Relaxed surfaces of KPt4Si4 (I422)

Miller indices refer to the conventional cell with roughly a = 8.2 Å, c = 4.8 Å. A slab's termination, or an adsorbate's site, needn't be the most stable one. Unless it was free, the lattice is the bulk crystal's, which may come from another functional.

A (001) slab (10 K, 40 Pt and 40 Si atoms), relaxed in r2SCAN with the first 20 atoms held:
90
Lattice="8.3702 0 0 0 16.7403 0 0 0 27.3583" pbc="T T F"
K 0 0 12.499
K 0 8.37 12.499
Pt 3.163 1.022 13.679
Si 5.669 1.484 13.679
Si 1.484 2.701 13.679
Pt 7.348 3.163 13.679
Pt 1.022 5.207 13.679
Si 6.886 5.669 13.679
Si 2.701 6.886 13.679
Pt 5.207 7.348 13.679
Pt 3.163 9.393 13.679
Si 5.669 9.854 13.679
Si 1.484 11.071 13.679
Pt 7.348 11.533 13.679
Pt 1.022 13.578 13.679
Si 6.886 14.039 13.679
Si 2.701 15.256 13.679
Pt 5.207 15.718 13.679
K 4.185 4.185 14.859
K 4.185 12.555 14.859
K 4.177 12.497 7.546
K 0.002 16.738 7.497
K 4.194 4.24 7.556
Pt 3.136 1.047 9.042
Si 5.62 1.433 9.019
Si 1.428 2.75 9.022
Si 6.979 5.685 9.016
Si 2.681 6.991 9.016
Si 5.687 9.75 9.018
Si 1.392 11.055 9.014
Si 6.944 13.986 9.02
Si 2.754 15.301 9.02
Pt 5.236 15.689 9.038
Pt 7.32 3.147 9.052
Pt 1.052 5.225 9.071
Pt 5.21 7.316 9.083
Pt 3.16 9.423 9.079
Pt 7.319 11.513 9.069
Pt 1.05 13.589 9.05
Si 2.764 1.57 11.299
Si 6.789 2.764 11.301
Si 1.585 5.596 11.313
Si 5.596 6.776 11.316
Si 2.773 9.962 11.313
Si 6.785 11.144 11.309
Si 1.581 13.975 11.298
Si 5.607 15.17 11.296
Pt 5.202 1.008 11.378
Pt 1.006 3.156 11.384
Pt 7.353 5.193 11.375
Pt 3.164 7.357 11.382
Pt 5.205 9.384 11.384
Pt 1.019 11.546 11.376
Pt 7.364 13.583 11.385
Pt 3.169 15.731 11.379
Pt 5.191 1.029 15.974
Pt 1.017 3.177 15.98
Pt 7.354 5.195 15.98
Pt 3.179 7.342 15.973
Pt 5.204 9.379 15.983
Si 2.6 9.781 16.049
Si 6.959 10.964 16.046
Pt 1.02 11.541 15.974
Pt 7.349 13.569 15.976
Si 1.411 14.149 16.042
Si 5.77 15.33 16.046
Pt 3.168 15.733 15.983
Si 2.604 1.421 16.057
Si 6.949 2.615 16.059
Si 1.422 5.756 16.063
Si 5.766 6.95 16.06
Pt 3.135 1.038 18.306
Si 5.613 1.435 18.336
Si 1.435 2.752 18.339
Pt 7.321 3.138 18.316
Pt 1.051 5.236 18.32
Si 6.939 5.625 18.338
Si 2.759 6.939 18.338
Pt 5.236 7.336 18.308
Pt 3.134 9.413 18.289
Si 5.577 9.871 18.345
Si 1.502 11.176 18.341
Pt 7.345 11.502 18.279
Pt 1.025 13.609 18.276
Si 6.867 13.934 18.342
Si 2.794 15.241 18.342
Pt 5.237 15.7 18.287
K 8.362 8.429 19.812
K 0.009 16.685 19.802
K 4.187 4.188 19.861

A (001) slab (5 K, 20 Pt and 20 Si atoms), relaxed in r2SCAN with the first 18 atoms held:
45
Lattice="8.3702 0 0 0 8.3702 0 0 0 26.1784" pbc="T T F"
K 4.185 4.185 11.319
Pt 5.207 1.022 12.499
Si 2.701 1.484 12.499
Si 6.886 2.701 12.499
Pt 1.022 3.163 12.499
Pt 7.348 5.207 12.499
Si 1.484 5.669 12.499
Si 5.669 6.886 12.499
Pt 3.163 7.348 12.499
K 0 0 13.679
Pt 3.163 1.022 14.859
Si 5.669 1.484 14.859
Si 1.484 2.701 14.859
Pt 7.348 3.163 14.859
Pt 1.022 5.207 14.859
Si 6.886 5.669 14.859
Si 2.701 6.886 14.859
Pt 5.207 7.348 14.859
K 0 0 6.304
Si 2.79 1.492 7.83
Si 6.878 2.79 7.83
Si 1.492 5.58 7.83
Si 5.58 6.878 7.83
Pt 5.239 1.025 7.889
Pt 1.025 3.131 7.889
Pt 7.345 5.239 7.889
Pt 3.131 7.345 7.889
Si 5.772 1.411 10.122
Si 1.411 2.598 10.122
Si 6.959 5.772 10.122
Si 2.598 6.959 10.122
Pt 3.176 1.024 10.2
Pt 7.346 3.176 10.2
Pt 1.024 5.194 10.2
Pt 5.194 7.346 10.2
K 4.185 4.185 16.324
Pt 5.251 1.036 17.133
Pt 1.036 3.119 17.133
Pt 7.334 5.251 17.133
Pt 3.119 7.334 17.133
Si 2.723 1.395 17.232
Si 6.975 2.723 17.232
Si 1.395 5.647 17.232
Si 5.647 6.975 17.232
K 0 0 18.868
